Relaxed structures: P63mc InN(10-10) on C2/c SrSiO3(100)

4 cells of InN(10-10) on 1 of SrSiO3(100), with [1-210] along [010]; the film is strained by +0.5% and −5.0% in the plane and +2.1% along its normal. The learned potential PET-MAD placed the film on the substrate, for up to three pairs of terminations. DFT then relaxed up to 6 Å on each side of the interface, with the rest of the substrate held and the rest of the film rigid, and the same atoms of each slab alone.

The interface (64 In, 64 N, 72 O, 24 Si and 24 Sr atoms), relaxed in r2SCAN+rVV10:
248
Lattice="7.1194 0 0 0 10.8777 0 0 0 60.48" pbc="T T F"
Sr 5.67 2.992 6.751
O 6.206 7.157 6.919
O 0.709 1.945 6.959
Si 0.362 0.789 8.02
O 6.585 4.634 8.012
Si 6.876 6.24 7.987
O 0.664 10.13 8.038
O 5.779 0.897 8.11
O 1.413 6.303 8.184
Sr 5.413 8.992 8.39
Sr 1.811 3.714 8.642
O 4.064 2.702 8.674
O 3.287 8.087 9.068
Si 4.756 1.405 9.337
Si 2.422 6.818 9.407
O 0.947 1.409 9.471
O 6.258 6.758 9.472
O 4.009 0.137 9.899
O 3.092 5.458 9.955
Sr 1.895 9.872 10.309
Sr 5.306 4.573 10.462
O 5.733 1.956 10.569
O 1.4 7.297 10.662
Si 0.261 1.991 10.869
O 0.652 3.54 10.913
Si 6.873 7.415 10.867
O 6.493 8.963 10.866
O 0.564 0.951 12.023
O 6.486 6.378 12.017
Sr 1.78 5.245 12.286
Sr 5.34 10.683 12.286
O 4.236 4.111 12.594
O 2.884 9.55 12.594
O 4.216 1.493 13.693
Si 3.863 3.049 13.722
O 2.903 6.932 13.693
Si 3.256 8.488 13.722
O 2.208 3.151 13.919
O 4.912 8.59 13.919
Sr 1.718 0.532 14.155
Sr 5.401 5.971 14.155
O 0.46 4.958 14.605
O 6.659 10.397 14.605
Si 1.192 3.652 15.145
O 4.501 3.652 15.145
O 2.618 9.091 15.145
Si 5.928 9.091 15.145
O 0.46 2.345 15.684
O 6.659 7.784 15.684
Sr 5.401 1.332 16.134
Sr 1.718 6.771 16.134
O 2.208 4.153 16.371
O 4.912 9.591 16.371
O 2.903 0.372 16.596
Si 3.863 4.255 16.567
O 4.216 5.81 16.596
Si 3.256 9.694 16.567
O 4.236 3.193 17.695
O 2.884 8.632 17.695
Sr 1.78 2.059 18.003
Sr 5.34 7.498 18.003
O 6.443 0.925 18.311
O 0.676 6.364 18.311
O 0.657 3.746 19.411
Si 0.303 5.302 19.439
O 6.463 9.185 19.411
Si 6.816 10.741 19.439
O 5.767 5.404 19.636
O 1.352 10.843 19.636
Sr 5.278 2.785 19.872
Sr 1.841 8.224 19.872
O 3.1 1.773 20.322
O 4.02 7.211 20.322
Si 2.368 0.466 20.862
O 6.178 0.466 20.862
O 0.942 5.905 20.862
Si 4.751 5.905 20.862
O 4.02 4.599 21.401
O 3.1 10.037 21.401
Sr 1.841 3.586 21.851
Sr 5.278 9.025 21.851
O 1.352 0.967 22.088
O 5.767 6.406 22.088
Si 6.816 1.069 22.284
O 6.463 2.625 22.313
Si 0.303 6.508 22.284
O 0.657 8.064 22.313
O 6.443 0.007 23.412
O 0.676 5.446 23.412
Sr 5.34 4.312 23.72
Sr 1.78 9.751 23.72
O 4.106 8.561 23.945
O 2.979 3.246 24.049
O 3.248 0.56 24.716
Si 3.409 2.084 25.075
O 4.235 6.015 25.096
Si 3.815 7.558 25.132
O 5.025 2.42 25.453
Sr 1.758 5.004 25.464
O 2.178 7.591 25.482
Sr 5.494 10.536 25.662
O 0.552 9.439 26.335
O 2.67 2.408 26.529
O 4.496 8.181 26.517
O 6.739 4.078 26.648
Si 5.96 2.675 26.829
Si 1.236 8.072 26.79
O 6.78 1.359 27.084
O 0.399 6.782 27.228
O 3.016 4.808 27.579
Sr 5.18 5.967 27.561
O 3.963 10.455 27.708
Si 3.23 3.238 27.834
Si 3.911 8.898 27.918
Sr 1.607 0.318 28.025
O 4.83 2.95 28.06
O 2.305 8.411 28.052
Sr 0.922 4.979 28.849
O 2.216 2.75 28.981
O 4.701 8.052 29.027
N 5.981 5.604 30.551
N 2.273 0.107 30.696
N 5.904 0.148 30.731
N 2.283 5.677 30.792
In 5.822 7.744 30.79
In 5.873 2.194 30.922
In 2.355 7.758 30.884
In 2.335 2.197 31.005
In 4.153 5.117 31.659
In 4.093 10.501 31.709
N 0.523 2.993 31.815
N 4.127 2.978 31.819
N 0.504 8.343 31.769
In 0.528 10.495 31.795
In 0.506 5.154 31.915
N 4.104 8.366 31.888
N 4.09 0.229 33.841
N 4.116 5.63 33.819
N 0.537 0.203 33.896
In 0.532 2.348 33.909
In 4.107 2.373 33.903
In 0.524 7.837 33.901
In 4.093 7.781 33.928
N 0.53 5.693 33.958
N 2.316 2.948 34.932
N 5.882 2.944 34.946
In 2.345 5.099 34.925
In 5.856 5.092 34.945
N 2.309 8.384 34.943
N 5.869 8.393 34.948
In 2.334 10.539 34.927
In 5.854 10.545 34.923
N 2.316 0.222 37.008
N 5.875 0.222 37.008
In 2.316 2.372 37.01
In 5.876 2.372 37.01
N 2.316 5.661 37.008
N 5.875 5.661 37.008
In 2.316 7.811 37.01
In 5.876 7.811 37.01
N 0.536 2.942 38.068
N 4.096 2.942 38.068
In 0.536 5.091 38.066
In 4.095 5.091 38.066
N 0.536 8.381 38.068
N 4.096 8.381 38.068
In 0.536 10.53 38.066
In 4.095 10.53 38.066
N 0.536 0.222 40.138
N 4.096 0.222 40.138
In 0.537 2.372 40.14
In 4.096 2.372 40.14
N 0.536 5.661 40.138
N 4.096 5.661 40.138
In 0.537 7.811 40.14
In 4.096 7.811 40.14
N 2.316 2.942 41.198
N 5.876 2.942 41.198
In 2.316 5.091 41.196
In 5.875 5.091 41.196
N 2.316 8.381 41.198
N 5.876 8.381 41.198
In 2.316 10.53 41.196
In 5.875 10.53 41.196
N 2.316 0.222 43.269
N 5.875 0.222 43.269
In 2.316 2.372 43.271
In 5.876 2.372 43.271
N 2.316 5.661 43.269
N 5.875 5.661 43.269
In 2.316 7.811 43.271
In 5.876 7.811 43.271
N 0.536 2.942 44.328
N 4.096 2.942 44.328
In 0.536 5.091 44.327
In 4.095 5.091 44.327
N 0.536 8.381 44.328
N 4.096 8.381 44.328
In 0.536 10.53 44.327
In 4.095 10.53 44.327
N 0.536 0.222 46.399
N 4.096 0.222 46.399
In 0.537 2.372 46.401
In 4.096 2.372 46.401
N 0.536 5.661 46.399
N 4.096 5.661 46.399
In 0.537 7.811 46.401
In 4.096 7.811 46.401
N 2.316 2.942 47.459
N 5.876 2.942 47.459
In 2.316 5.091 47.457
In 5.875 5.091 47.457
N 2.316 8.381 47.459
N 5.876 8.381 47.459
In 2.316 10.53 47.457
In 5.875 10.53 47.457
N 2.318 0.233 49.526
N 5.877 0.233 49.526
In 2.319 2.383 49.539
In 5.879 2.383 49.539
N 2.318 5.672 49.526
N 5.877 5.672 49.526
In 2.319 7.822 49.539
In 5.879 7.822 49.539
In 0.538 5.075 50.532
In 4.098 5.075 50.532
In 0.538 10.514 50.532
In 4.098 10.514 50.532
N 0.54 2.935 50.593
N 4.099 2.935 50.593
N 0.54 8.374 50.593
N 4.099 8.374 50.593
N 0.54 0.248 52.639
N 4.1 0.248 52.639
N 0.54 5.687 52.639
N 4.1 5.687 52.639
In 0.542 2.381 52.724
In 4.101 2.381 52.724
In 0.542 7.82 52.724
In 4.101 7.82 52.724
In 2.32 4.927 53.457
In 5.879 4.927 53.457
In 2.32 10.366 53.457
In 5.879 10.366 53.457
N 2.321 2.904 53.731
N 5.881 2.904 53.731
N 2.321 8.343 53.731
N 5.881 8.343 53.731

The strained slab of P63mc InN(10-10) alone (64 In and 64 N atoms), relaxed in r2SCAN+rVV10:
128
Lattice="7.1194 0 0 0 10.8777 0 0 0 36" pbc="T T F"
N 2.322 0.183 6.503
N 5.882 0.183 6.503
N 2.322 5.622 6.503
N 5.882 5.622 6.503
In 2.322 2.218 6.748
In 5.881 2.218 6.748
In 2.322 7.657 6.748
In 5.881 7.657 6.748
In 0.542 5.104 7.507
In 4.102 5.104 7.507
In 0.542 10.543 7.507
In 4.102 10.543 7.507
N 0.542 2.97 7.595
N 4.102 2.97 7.595
N 0.542 8.409 7.595
N 4.101 8.409 7.595
N 0.542 0.218 9.644
N 4.102 0.218 9.644
N 0.542 5.657 9.644
N 4.102 5.657 9.644
In 0.542 2.359 9.692
In 4.102 2.359 9.692
In 0.542 7.798 9.692
In 4.102 7.798 9.692
N 2.322 2.954 10.71
N 5.881 2.954 10.71
In 2.322 5.106 10.693
In 5.882 5.106 10.693
N 2.322 8.393 10.71
N 5.881 8.393 10.71
In 2.322 10.545 10.693
In 5.882 10.545 10.693
N 2.322 0.227 12.776
N 5.882 0.227 12.776
In 2.323 2.377 12.778
In 5.883 2.377 12.778
N 2.322 5.666 12.776
N 5.882 5.666 12.776
In 2.323 7.816 12.778
In 5.883 7.816 12.778
N 0.543 2.947 13.836
N 4.103 2.947 13.836
In 0.542 5.096 13.834
In 4.102 5.096 13.834
N 0.543 8.386 13.836
N 4.103 8.386 13.836
In 0.542 10.535 13.834
In 4.102 10.535 13.834
N 0.542 0.227 15.906
N 4.102 0.227 15.906
In 0.543 2.377 15.908
In 4.103 2.377 15.908
N 0.542 5.666 15.906
N 4.102 5.666 15.906
In 0.543 7.816 15.908
In 4.103 7.816 15.908
N 2.323 2.947 16.966
N 5.882 2.947 16.966
In 2.322 5.096 16.964
In 5.882 5.096 16.964
N 2.323 8.386 16.966
N 5.882 8.386 16.966
In 2.322 10.535 16.964
In 5.882 10.535 16.964
N 2.322 0.227 19.037
N 5.882 0.227 19.037
In 2.323 2.377 19.039
In 5.883 2.377 19.039
N 2.322 5.666 19.037
N 5.882 5.666 19.037
In 2.323 7.816 19.039
In 5.883 7.816 19.039
N 0.543 2.947 20.097
N 4.103 2.947 20.097
In 0.542 5.096 20.095
In 4.102 5.096 20.095
N 0.543 8.386 20.097
N 4.103 8.386 20.097
In 0.542 10.535 20.095
In 4.102 10.535 20.095
N 0.542 0.227 22.167
N 4.102 0.227 22.167
In 0.543 2.377 22.169
In 4.103 2.377 22.169
N 0.542 5.666 22.167
N 4.102 5.666 22.167
In 0.543 7.816 22.169
In 4.103 7.816 22.169
N 2.323 2.947 23.227
N 5.882 2.947 23.227
In 2.322 5.096 23.225
In 5.882 5.096 23.225
N 2.323 8.386 23.227
N 5.882 8.386 23.227
In 2.322 10.535 23.225
In 5.882 10.535 23.225
N 2.324 0.238 25.294
N 5.884 0.238 25.294
In 2.326 2.388 25.307
In 5.885 2.388 25.307
N 2.324 5.677 25.294
N 5.884 5.677 25.294
In 2.326 7.827 25.307
In 5.885 7.827 25.307
In 0.545 5.08 26.3
In 4.104 5.08 26.3
In 0.545 10.519 26.3
In 4.104 10.519 26.3
N 0.546 2.94 26.361
N 4.106 2.94 26.361
N 0.546 8.379 26.361
N 4.106 8.379 26.361
N 0.547 0.253 28.407
N 4.106 0.253 28.407
N 0.547 5.692 28.407
N 4.106 5.692 28.407
In 0.548 2.386 28.492
In 4.108 2.386 28.492
In 0.548 7.825 28.492
In 4.108 7.825 28.492
In 2.326 4.932 29.226
In 5.886 4.932 29.226
In 2.326 10.37 29.226
In 5.886 10.37 29.226
N 2.328 2.909 29.499
N 5.887 2.909 29.499
N 2.328 8.348 29.499
N 5.887 8.348 29.499
